Relaxed structures: R3m NiS(10-11) on I41/amd YSi2(103)

4 cells of NiS(10-11) on 3 of YSi2(103), with [1-10-1] along [3-3-1]; the film is strained by +1.4% and −0.7% in the plane and −0.1% along its normal. The learned potential PET-MAD placed the film on the substrate, for up to three pairs of terminations. DFT then relaxed up to 6 Å on each side of the interface, with the rest of the substrate held and the rest of the film rigid, and the same atoms of each slab alone.

The interface (48 Ni, 48 S, 48 Si and 24 Y atoms), relaxed in r2SCAN+rVV10:
168
Lattice="-5.9291 -9.4018 0 5.9291 -9.4018 0 0 0 38.4" pbc="T T F"
Si -0.007 -14.223 7.677
Si -1.983 -4.821 7.677
Si 1.97 -4.821 7.677
Si -3.953 -10.127 8.239
Si 0 -10.127 8.239
Si 3.953 -10.127 8.239
Y -3.957 -6.888 8.522
Y -0.004 -6.888 8.522
Y 3.949 -6.888 8.522
Si 0.002 -18.559 9.073
Y -1.982 -12.366 9.136
Y 1.97 -12.366 9.136
Si -1.975 -9.158 9.073
Si 1.978 -9.158 9.073
Y -0.006 -2.964 9.136
Si -0.003 -14.573 9.936
Si -1.979 -5.171 9.936
Si 1.974 -5.171 9.936
Si -0.005 -16.84 10.701
Si -1.982 -7.438 10.701
Si 1.971 -7.438 10.701
Y -3.955 -9.673 11.45
Y -0.003 -9.673 11.45
Y 3.95 -9.673 11.45
Si -0.003 -12.816 11.469
Si -1.979 -3.415 11.469
Si 1.974 -3.415 11.469
Y -1.978 -15.012 12.248
Y 1.974 -15.012 12.248
Si -1.979 -11.855 12.212
Si 1.974 -11.855 12.212
Y -0.002 -5.61 12.248
Si -0.002 -2.453 12.212
Si 0 -17.241 12.969
Si -1.976 -7.839 12.969
Si 1.976 -7.839 12.969
Si -1.976 -10.057 13.713
Si 1.976 -10.057 13.713
Si 0 -0.655 13.713
Si -0.031 -15.405 14.418
Si -1.998 -5.988 14.411
Si 1.991 -6.025 14.45
Y -3.943 -12.287 14.517
Y -0.025 -12.273 14.499
Y 3.947 -12.278 14.509
Y 0.019 -8.252 15.119
Y -3.961 -8.216 15.122
Si 1.94 -14.43 15.235
Y 3.964 -8.267 15.159
Si -0.01 -5.057 15.236
Si -1.987 -14.436 15.31
Si 1.896 -10.576 16.015
Si 0.017 -1.164 16.012
Si -1.927 -10.61 16.065
Si 0.02 -3.36 16.928
Si 1.879 -12.776 17.039
Si -2.018 -12.825 17.156
Si -1.952 -8.615 17.261
Y -2.043 -5.582 17.318
Si 0.096 -18.117 17.421
Y 0.018 -15.099 17.363
Y 1.878 -5.756 17.375
Si 1.903 -8.748 17.48
Si 3.996 -7.769 18.249
Y 3.951 -10.961 18.321
Y -3.973 -10.81 18.428
Si -3.878 -7.761 18.394
Si -0.208 -8.254 18.887
S -0.21 -6.038 19.213
Si -2.955 -13.461 19.324
Si 2.31 -13.547 19.293
Y -0.081 -11.739 19.308
Ni 1.709 -9.018 19.72
S 0.187 -14.457 19.933
S 3.955 -8.931 20.12
Si -0.054 -2.934 20.145
S -1.598 -9.504 20.165
Ni -1.649 -4.63 20.306
Ni -3.554 -8.688 20.453
Ni -1.564 -13.777 20.954
Ni -3.932 -12.558 21.14
Ni 2.059 -5.629 21.121
Ni 1.98 -14.971 21.255
Ni 2.244 -12.511 21.298
S -4.529 -10.464 21.347
S 1.32 -10.607 21.366
Ni 5.124 -10.385 21.485
S 1.243 -7.648 21.461
S 1.118 -16.916 21.671
Ni 4.956 -7.889 21.817
Ni -0.886 -7.887 21.896
S -1.574 -2.983 21.865
Ni -0.783 -10.405 21.968
S -1.955 -6.02 22.115
S -2.04 -15.48 22.215
S -1.946 -12.175 22.31
S 1.238 -4.444 22.919
S 1.265 -13.69 23.021
Ni 1.809 -9.139 23.145
S 4.13 -9.319 23.158
Ni -4.139 -9.075 23.243
S -1.829 -9.108 23.315
Ni -1.005 -13.828 23.516
Ni -1.007 -4.45 23.472
Ni -3.184 -12.617 24.222
Ni 2.751 -5.664 24.165
Ni -3.185 -5.62 24.171
Ni -0.345 -17.382 24.286
Ni 2.693 -12.6 24.311
Ni -0.312 -10.362 24.395
Ni -0.312 -7.907 24.387
Ni -0.318 -0.994 24.354
S -4.121 -10.69 24.83
S 1.833 -10.662 24.818
S 1.841 -7.603 24.798
S -4.152 -7.553 24.901
S -1.164 -15.452 25.03
S -1.179 -2.874 25.021
S -1.182 -12.252 25.108
S -1.179 -6.019 25.051
S 2.122 -13.847 26.062
S -0.842 -9.146 26.062
S 5.087 -9.146 26.062
S 2.122 -4.445 26.062
Ni -0.145 -13.846 26.314
Ni -3.109 -9.145 26.314
Ni 2.82 -9.145 26.314
Ni -0.145 -4.444 26.314
Ni 0.799 -17.318 27.218
Ni -2.161 -15.077 27.216
Ni -2.165 -12.617 27.218
Ni 3.764 -12.617 27.218
Ni -5.126 -10.376 27.216
Ni 0.803 -10.376 27.216
Ni 0.799 -7.917 27.218
Ni -2.161 -5.675 27.216
S -0.034 -15.375 27.904
S -0.037 -12.317 27.903
S -2.998 -10.674 27.904
S 2.931 -10.674 27.904
S -3.002 -7.616 27.903
S 2.927 -7.616 27.903
S -0.034 -5.973 27.904
S -0.037 -2.915 27.903
S -2.761 -13.849 29.074
S -5.725 -9.148 29.074
S 0.204 -9.148 29.074
S -2.761 -4.447 29.074
Ni 0.879 -13.847 29.399
Ni -2.086 -9.146 29.399
Ni 3.843 -9.146 29.399
Ni 0.879 -4.445 29.399
Ni -1.188 -15.236 29.845
Ni -1.188 -12.46 29.845
Ni -4.153 -10.535 29.845
Ni 1.776 -10.535 29.845
Ni -4.152 -7.759 29.845
Ni 1.777 -7.759 29.845
Ni -1.188 -5.834 29.845
Ni -1.188 -3.058 29.845
S 0.689 -15.57 30.824
S 0.689 -12.125 30.824
S -2.275 -10.869 30.824
S 3.654 -10.869 30.824
S -2.276 -7.424 30.824
S 3.653 -7.424 30.824
S 0.689 -6.168 30.824
S 0.689 -2.723 30.824

The strained slab of R3m NiS(10-11) alone (48 Ni and 48 S atoms), relaxed in r2SCAN+rVV10:
96
Lattice="-5.9291 -9.4018 0 5.9291 -9.4018 0 0 0 24" pbc="T T F"
S 1.949 -13.858 6.529
S -1.016 -9.157 6.529
S 4.913 -9.157 6.529
S 1.949 -4.457 6.529
Ni 0.269 -13.858 7.788
Ni -2.696 -9.157 7.788
Ni 3.233 -9.157 7.788
Ni 0.269 -4.456 7.788
S -1.244 -15.362 8.189
S -1.244 -12.354 8.189
S -4.209 -10.661 8.189
S 1.72 -10.661 8.189
S -4.209 -7.653 8.189
S 1.72 -7.653 8.189
S -1.244 -5.96 8.189
S -1.244 -2.952 8.189
Ni -0.445 -17.349 8.26
Ni -3.41 -12.648 8.26
Ni 2.519 -12.648 8.26
Ni -0.446 -10.367 8.259
Ni -0.445 -7.947 8.26
Ni -3.41 -5.667 8.26
Ni 2.519 -5.667 8.26
Ni -0.446 -0.966 8.259
S 1.419 -13.858 9.758
S -1.546 -9.157 9.758
S 4.383 -9.157 9.758
S 1.419 -4.456 9.758
Ni -0.947 -13.858 9.902
Ni -3.911 -9.157 9.902
Ni 2.018 -9.157 9.902
Ni -0.947 -4.456 9.902
Ni -0.162 -17.334 10.937
Ni -3.127 -12.633 10.938
Ni 2.803 -12.633 10.938
Ni -0.162 -10.383 10.937
Ni -0.162 -7.932 10.938
Ni -3.127 -5.682 10.937
Ni 2.803 -5.682 10.937
Ni -0.162 -0.981 10.937
S -1.02 -15.405 11.505
S -1.02 -12.312 11.503
S -3.985 -10.704 11.505
S 1.944 -10.704 11.505
S -3.984 -7.611 11.503
S 1.945 -7.611 11.503
S -1.02 -6.003 11.505
S -1.02 -2.91 11.503
S 2.199 -13.859 12.674
S -0.765 -9.158 12.674
S 5.164 -9.158 12.674
S 2.199 -4.457 12.674
Ni -0.068 -13.858 12.926
Ni -3.032 -9.157 12.926
Ni 2.897 -9.157 12.926
Ni -0.068 -4.456 12.926
Ni 0.876 -17.33 13.831
Ni -2.084 -15.089 13.829
Ni -2.088 -12.629 13.831
Ni 3.841 -12.629 13.831
Ni -5.049 -10.388 13.829
Ni 0.88 -10.388 13.829
Ni 0.876 -7.928 13.831
Ni -2.084 -5.687 13.829
S 0.043 -15.386 14.516
S 0.04 -12.329 14.515
S -2.921 -10.685 14.516
S 3.008 -10.685 14.516
S -2.925 -7.628 14.515
S 3.004 -7.628 14.515
S 0.043 -5.985 14.516
S 0.039 -2.927 14.515
S -2.684 -13.86 15.686
S -5.648 -9.159 15.686
S 0.281 -9.159 15.686
S -2.684 -4.458 15.686
Ni 0.956 -13.859 16.011
Ni -2.009 -9.158 16.011
Ni 3.92 -9.158 16.011
Ni 0.956 -4.457 16.011
Ni -1.111 -15.248 16.457
Ni -1.111 -12.472 16.457
Ni -4.076 -10.547 16.457
Ni 1.853 -10.547 16.457
Ni -4.075 -7.771 16.457
Ni 1.854 -7.771 16.457
Ni -1.111 -5.846 16.457
Ni -1.111 -3.07 16.457
S 0.766 -15.582 17.437
S 0.766 -12.136 17.436
S -2.198 -10.881 17.437
S 3.731 -10.881 17.437
S -2.199 -7.435 17.436
S 3.73 -7.436 17.436
S 0.766 -6.18 17.437
S 0.766 -2.735 17.436
